Relaxed structures: F-43m AlP(100) on P63/mmc CuAlO2(10-10)

4 cells of AlP(100) on 2 of CuAlO2(10-10), with [010] along [1-210]; the film is strained by +3.7% and +3.4% in the plane and −3.5% along its normal. The learned potential PET-MAD placed the film on the substrate, for up to three pairs of terminations. DFT then relaxed up to 6 Å on each side of the interface, with the rest of the substrate held and the rest of the film rigid, and the same atoms of each slab alone.

The interface (60 Al, 32 Cu, 64 O and 28 P atoms), relaxed in r2SCAN+rVV10:
184
Lattice="5.667 0 0 0 11.297 0 0 0 51.2" pbc="T T F"
O 0 0.961 6.639
O 2.833 0.961 6.639
Cu 0 2.819 6.61
Cu 2.834 2.819 6.61
O 2.831 4.678 6.64
O 5.665 4.678 6.64
Al 1.416 0.203 7.457
Al 4.25 0.203 7.457
Al 1.415 5.437 7.456
Al 4.249 5.437 7.456
O 2.831 6.596 8.166
O 5.665 6.596 8.166
O 2.833 10.343 8.169
O 5.666 10.343 8.169
Cu 2.831 8.469 8.267
Cu 5.665 8.469 8.267
O 1.417 0.965 9.145
O 4.251 0.965 9.145
Cu 1.416 2.822 9.143
Cu 4.249 2.822 9.143
O 1.416 4.679 9.145
O 4.249 4.679 9.145
Al 2.833 5.67 9.903
Al 5.666 5.67 9.903
Al 0 11.273 9.904
Al 2.833 11.273 9.904
O 1.416 6.624 10.716
O 4.25 6.624 10.716
Cu 1.418 8.472 10.708
Cu 4.251 8.472 10.708
O 1.417 10.319 10.717
O 4.251 10.319 10.717
O 0 0.956 11.549
O 2.834 0.956 11.549
Cu 0.001 2.824 11.546
Cu 2.834 2.824 11.546
O 2.833 4.691 11.548
O 5.666 4.691 11.548
Al 1.417 0 12.366
Al 4.25 0 12.366
Al 1.417 5.649 12.366
Al 4.25 5.649 12.366
O 0 6.611 13.184
O 2.834 6.611 13.184
Cu 0 8.473 13.184
Cu 2.834 8.473 13.184
O 0 10.334 13.184
O 2.834 10.334 13.184
O 1.417 0.963 14.002
O 4.25 0.963 14.002
Cu 1.417 2.824 14.002
Cu 4.25 2.824 14.002
O 1.417 4.686 14.002
O 4.25 4.686 14.002
Al 0 0 14.819
Al 2.834 0 14.819
Al 0 5.649 14.819
Al 2.834 5.649 14.819
O 1.417 6.611 15.638
O 4.25 6.611 15.638
Cu 1.417 8.473 15.638
Cu 4.25 8.473 15.638
O 1.417 10.334 15.638
O 4.25 10.334 15.638
O 0 0.963 16.455
O 2.834 0.963 16.455
Cu 0 2.824 16.455
Cu 2.834 2.824 16.455
O 0 4.686 16.455
O 2.834 4.686 16.455
Al 1.417 0 17.273
Al 4.25 0 17.273
Al 1.417 5.649 17.273
Al 4.25 5.649 17.273
O 0 6.611 18.091
O 2.834 6.611 18.091
Cu 0 8.473 18.091
Cu 2.834 8.473 18.091
O 0 10.334 18.091
O 2.834 10.334 18.091
O 1.417 0.963 18.909
O 4.25 0.963 18.909
Cu 1.417 2.824 18.909
Cu 4.25 2.824 18.909
O 1.417 4.686 18.909
O 4.25 4.686 18.909
Al 0 0 19.727
Al 2.834 0 19.727
Al 0 5.649 19.727
Al 2.834 5.649 19.727
O 1.423 6.625 20.548
Cu 1.415 8.475 20.544
Cu 4.247 8.478 20.534
O 4.258 10.323 20.543
O 4.255 6.631 20.552
O 1.399 10.323 20.552
O 2.822 0.96 21.341
Cu 2.84 2.827 21.322
O 0.007 4.707 21.346
O 2.85 4.696 21.339
O 5.661 0.91 21.396
Cu 5.658 2.811 21.358
Al 1.441 5.663 22.169
Al 4.259 5.68 22.178
Al 1.442 11.269 22.209
Al 4.204 11.271 22.192
Cu 2.756 8.404 22.871
O 2.824 10.254 22.912
O 0.041 6.636 23.072
O 2.842 6.563 23.086
Cu 0.143 8.477 23.138
O 5.611 10.338 23.251
Cu 4.309 2.843 23.621
Cu 1.342 2.861 23.593
O 1.408 1.039 23.73
O 4.194 1.006 23.727
O 1.413 4.668 23.705
O 4.321 4.67 23.72
Al 0.01 5.563 24.622
Cu 4.129 9.362 24.601
Al 0.01 0.315 24.726
Al 2.864 5.339 24.721
Al 2.803 0.882 25.006
O 4.299 6.084 25.691
O 1.387 0.069 25.9
O 1.306 5.64 25.891
O 4.41 0.451 26.033
P 2.93 3.058 25.985
Cu 0.36 8.455 25.953
P 2.637 8.61 25.984
Al 3.983 7.142 27.095
Al 1.58 4.454 27.227
Al 4.199 1.677 27.337
Al 1.709 10.269 27.26
P 0.017 8.68 28.327
P 0.071 3.069 28.519
P 2.874 5.811 28.675
P 2.9 0.294 28.766
Al 1.43 7.309 29.812
Al 4.31 10.052 29.847
Al 1.429 1.686 29.947
Al 4.325 4.427 29.913
P 0.032 0.195 31.195
P 2.887 3.056 31.237
P 0.056 5.888 31.189
P 2.865 8.679 31.175
Al 4.294 1.631 32.516
Al 1.461 4.455 32.516
Al 4.294 7.28 32.516
Al 1.461 10.104 32.516
P 2.877 0.219 33.833
P 0.044 3.043 33.833
P 2.877 5.867 33.833
P 0.044 8.692 33.833
Al 1.461 1.631 35.151
Al 4.294 4.455 35.151
Al 1.461 7.28 35.151
Al 4.294 10.104 35.151
P 0.044 0.219 36.469
P 2.877 3.043 36.469
P 0.044 5.867 36.469
P 2.877 8.692 36.469
Al 4.294 1.631 37.786
Al 1.461 4.455 37.786
Al 4.294 7.28 37.786
Al 1.461 10.104 37.786
P 2.877 0.221 39.12
P 0.043 3.044 39.075
P 2.877 5.87 39.12
P 0.043 8.693 39.075
Al 1.434 1.659 40.409
Al 4.319 4.432 40.406
Al 1.434 7.307 40.409
Al 4.319 10.081 40.406
P 0.041 0.218 41.742
P 2.875 3.049 41.737
P 0.041 5.867 41.742
P 2.875 8.697 41.737
Al 3.914 1.257 42.94
Al 1.845 4.841 42.943
Al 3.914 6.905 42.94
Al 1.845 10.49 42.943
P 2.842 0.264 44.613
P 2.842 5.913 44.613

The strained slab of F-43m AlP(100) alone (28 Al and 28 P atoms), relaxed in r2SCAN+rVV10:
56
Lattice="5.667 0 0 0 11.297 0 0 0 32" pbc="T T F"
P 2.865 3.024 6.542
P 2.866 8.672 6.541
Al 3.919 2.005 8.186
Al 1.844 4.073 8.187
Al 3.919 7.654 8.186
Al 1.845 9.722 8.187
P 2.883 0.214 9.399
P 0.046 3.041 9.395
P 2.883 5.862 9.398
P 0.046 8.69 9.394
Al 1.446 1.61 10.731
Al 4.314 4.467 10.735
Al 1.446 7.258 10.73
Al 4.314 10.116 10.735
P 2.88 3.038 12.038
P 2.879 8.687 12.038
P 0.048 0.215 12.062
P 0.048 5.864 12.062
Al 4.297 1.627 13.364
Al 1.464 4.451 13.364
Al 4.297 7.275 13.364
Al 1.464 10.099 13.364
P 2.88 0.214 14.682
P 0.047 3.039 14.682
P 2.88 5.863 14.682
P 0.047 8.687 14.682
Al 1.464 1.627 16
Al 4.297 4.451 16
Al 1.464 7.275 16
Al 4.297 10.099 16
P 0.047 0.214 17.317
P 2.88 3.039 17.317
P 0.047 5.863 17.317
P 2.88 8.687 17.317
Al 4.297 1.627 18.635
Al 1.464 4.451 18.635
Al 4.297 7.275 18.635
Al 1.464 10.099 18.635
P 0.046 3.039 19.924
P 0.046 8.688 19.924
P 2.88 0.217 19.969
P 2.88 5.865 19.969
Al 1.437 1.655 21.258
Al 4.322 4.428 21.254
Al 1.437 7.303 21.258
Al 4.322 10.076 21.254
P 0.044 0.214 22.591
P 2.878 3.044 22.586
P 0.044 5.862 22.591
P 2.878 8.693 22.586
Al 3.917 1.252 23.788
Al 1.848 4.837 23.792
Al 3.917 6.901 23.788
Al 1.848 10.485 23.792
P 2.845 0.26 25.462
P 2.845 5.908 25.462

The interface (60 Al, 32 Cu, 64 O and 28 P atoms), relaxed in r2SCAN+rVV10:
184
Lattice="5.667 0 0 0 11.297 0 0 0 50.4" pbc="T T F"
O 0 0.961 6.613
O 2.833 0.961 6.613
Cu 0 2.819 6.584
Cu 2.834 2.819 6.584
O 2.831 4.678 6.614
O 5.665 4.678 6.614
Al 1.416 0.203 7.431
Al 4.25 0.203 7.431
Al 1.415 5.437 7.431
Al 4.249 5.437 7.431
O 2.831 6.596 8.14
O 5.665 6.596 8.14
O 2.833 10.343 8.143
O 5.666 10.343 8.143
Cu 2.831 8.469 8.241
Cu 5.665 8.469 8.241
O 1.417 0.965 9.119
O 4.251 0.965 9.119
Cu 1.416 2.822 9.117
Cu 4.249 2.822 9.117
O 1.416 4.679 9.119
O 4.249 4.679 9.119
Al 2.833 5.67 9.877
Al 5.666 5.67 9.877
Al 0 11.273 9.878
Al 2.833 11.273 9.878
O 1.416 6.624 10.69
O 4.25 6.624 10.69
Cu 1.418 8.472 10.682
Cu 4.251 8.472 10.682
O 1.417 10.319 10.691
O 4.251 10.319 10.691
O 0 0.956 11.523
O 2.834 0.956 11.523
Cu 0.001 2.824 11.52
Cu 2.834 2.824 11.52
O 2.833 4.691 11.522
O 5.666 4.691 11.522
Al 1.417 0 12.34
Al 4.25 0 12.34
Al 1.417 5.649 12.34
Al 4.25 5.649 12.34
O 0 6.611 13.158
O 2.834 6.611 13.158
Cu 0 8.473 13.158
Cu 2.834 8.473 13.158
O 0 10.334 13.158
O 2.834 10.334 13.158
O 1.417 0.963 13.976
O 4.25 0.963 13.976
Cu 1.417 2.824 13.976
Cu 4.25 2.824 13.976
O 1.417 4.686 13.976
O 4.25 4.686 13.976
Al 0 0 14.794
Al 2.834 0 14.794
Al 0 5.649 14.794
Al 2.834 5.649 14.794
O 1.417 6.611 15.612
O 4.25 6.611 15.612
Cu 1.417 8.473 15.612
Cu 4.25 8.473 15.612
O 1.417 10.334 15.612
O 4.25 10.334 15.612
O 0 0.963 16.429
O 2.834 0.963 16.429
Cu 0 2.824 16.429
Cu 2.834 2.824 16.429
O 0 4.686 16.429
O 2.834 4.686 16.429
Al 1.417 0 17.247
Al 4.25 0 17.247
Al 1.417 5.649 17.247
Al 4.25 5.649 17.247
O 0 6.611 18.066
O 2.834 6.611 18.066
Cu 0 8.473 18.066
Cu 2.834 8.473 18.066
O 0 10.334 18.066
O 2.834 10.334 18.066
O 1.417 0.963 18.883
O 4.25 0.963 18.883
Cu 1.417 2.824 18.883
Cu 4.25 2.824 18.883
O 1.417 4.686 18.883
O 4.25 4.686 18.883
Al 0 0 19.701
Al 2.834 0 19.701
Al 0 5.649 19.701
Al 2.834 5.649 19.701
O 1.418 6.611 20.521
O 4.251 6.607 20.521
Cu 1.418 8.474 20.509
Cu 4.251 8.473 20.512
O 1.417 10.336 20.521
O 4.252 10.338 20.52
O 0.003 0.971 21.339
O 2.834 0.967 21.34
Cu 0.006 2.827 21.347
Cu 2.831 2.824 21.346
O 0.006 4.685 21.345
O 2.83 4.68 21.343
Al 1.418 0.018 22.153
Al 4.254 0.027 22.162
Al 1.42 5.639 22.153
Al 4.252 5.623 22.16
Cu 0.008 8.488 22.85
Cu 2.832 8.464 22.857
O 2.848 10.31 22.945
O 2.849 6.618 22.958
O 5.659 6.639 22.951
O 5.659 10.332 22.957
Cu 1.419 2.83 23.747
Cu 4.252 2.823 23.746
O 1.43 0.976 23.821
O 4.247 0.959 23.831
O 1.408 4.69 23.847
O 4.26 4.687 23.818
Al 2.801 5.747 24.599
Al 0.055 5.823 24.593
Al 2.789 11.126 24.59
Al 0.054 11.194 24.608
O 1.45 6.605 25.415
O 1.411 10.385 25.424
O 4.25 6.294 25.601
O 4.267 10.611 25.59
Cu 1.554 8.305 26.652
Cu 4.194 8.431 26.88
Al 4.136 5.889 27.337
Al 4.315 11.025 27.317
P 0.036 1.448 27.794
P 2.735 4.173 27.789
P 0.08 7.284 28.191
P 2.691 9.632 28.173
Al 4.22 2.808 29.155
Al 1.295 0.046 29.271
Al 1.471 5.569 29.277
Al 4.219 8.457 29.584
P 2.807 1.411 30.558
P 5.636 4.197 30.563
P 2.78 6.977 30.723
P 5.662 9.934 30.722
Al 1.389 2.805 31.917
Al 4.19 0.026 31.962
Al 4.255 5.588 31.961
Al 1.388 8.455 31.985
P 5.639 1.395 33.276
P 2.805 4.219 33.276
P 5.639 7.043 33.276
P 2.805 9.867 33.276
Al 4.222 2.807 34.593
Al 1.389 5.631 34.593
Al 4.222 8.455 34.593
Al 1.389 11.279 34.593
P 2.805 1.395 35.911
P 5.639 4.219 35.911
P 2.805 7.043 35.911
P 5.639 9.867 35.911
Al 1.389 2.807 37.229
Al 4.222 5.631 37.229
Al 1.389 8.455 37.229
Al 4.222 11.279 37.229
P 5.639 1.395 38.546
P 2.805 4.219 38.546
P 5.639 7.043 38.546
P 2.805 9.867 38.546
Al 4.223 2.809 39.849
Al 4.223 8.458 39.849
Al 1.392 5.634 39.877
Al 1.392 11.283 39.877
P 2.821 1.414 41.183
P 5.625 4.208 41.179
P 2.821 7.062 41.183
P 5.625 9.856 41.179
Al 1.389 2.812 42.529
Al 4.226 5.634 42.525
Al 1.389 8.461 42.529
Al 4.226 11.282 42.525
Al 4.216 2.805 43.674
Al 4.216 8.454 43.674
P 0.104 1.267 43.871
P 2.675 4.359 43.873
P 0.104 6.915 43.871
P 2.675 10.008 43.873

The strained slab of F-43m AlP(100) alone (28 Al and 28 P atoms), relaxed in r2SCAN+rVV10:
56
Lattice="5.667 0 0 0 11.297 0 0 0 30.24" pbc="T T F"
P 0.131 1.534 7.147
P 2.689 4.081 7.148
P 0.132 7.184 7.147
P 2.687 9.729 7.147
Al 4.246 5.632 7.278
Al 4.244 11.28 7.28
Al 4.242 2.806 8.507
Al 1.409 5.631 8.505
Al 4.24 8.454 8.506
Al 1.408 11.279 8.505
P 2.834 1.384 9.851
P 5.648 4.228 9.852
P 2.834 7.033 9.852
P 5.647 9.876 9.851
Al 1.408 2.806 11.159
Al 4.242 5.631 11.18
Al 1.408 8.455 11.159
Al 4.242 11.279 11.18
P 5.66 1.393 12.486
P 2.826 4.218 12.486
P 5.66 7.042 12.486
P 2.826 9.866 12.486
Al 4.243 2.805 13.804
Al 1.409 5.63 13.804
Al 4.243 8.454 13.804
Al 1.409 11.278 13.804
P 2.826 1.393 15.122
P 5.66 4.218 15.122
P 2.826 7.042 15.122
P 5.66 9.866 15.122
Al 1.409 2.805 16.44
Al 4.243 5.63 16.44
Al 1.409 8.454 16.44
Al 4.243 11.278 16.44
P 5.66 1.393 17.757
P 2.826 4.218 17.757
P 5.66 7.042 17.757
P 2.826 9.866 17.757
Al 4.244 2.808 19.059
Al 1.412 5.633 19.087
Al 4.244 8.456 19.059
Al 1.412 11.281 19.087
P 2.841 1.413 20.394
P 5.645 4.206 20.39
P 2.841 7.061 20.394
P 5.645 9.855 20.39
Al 1.409 2.811 21.74
Al 4.246 5.633 21.736
Al 1.409 8.46 21.74
Al 4.246 11.281 21.736
Al 4.236 2.804 22.885
Al 4.236 8.452 22.885
P 0.125 1.265 23.082
P 2.696 4.358 23.084
P 0.125 6.914 23.082
P 2.696 10.006 23.084
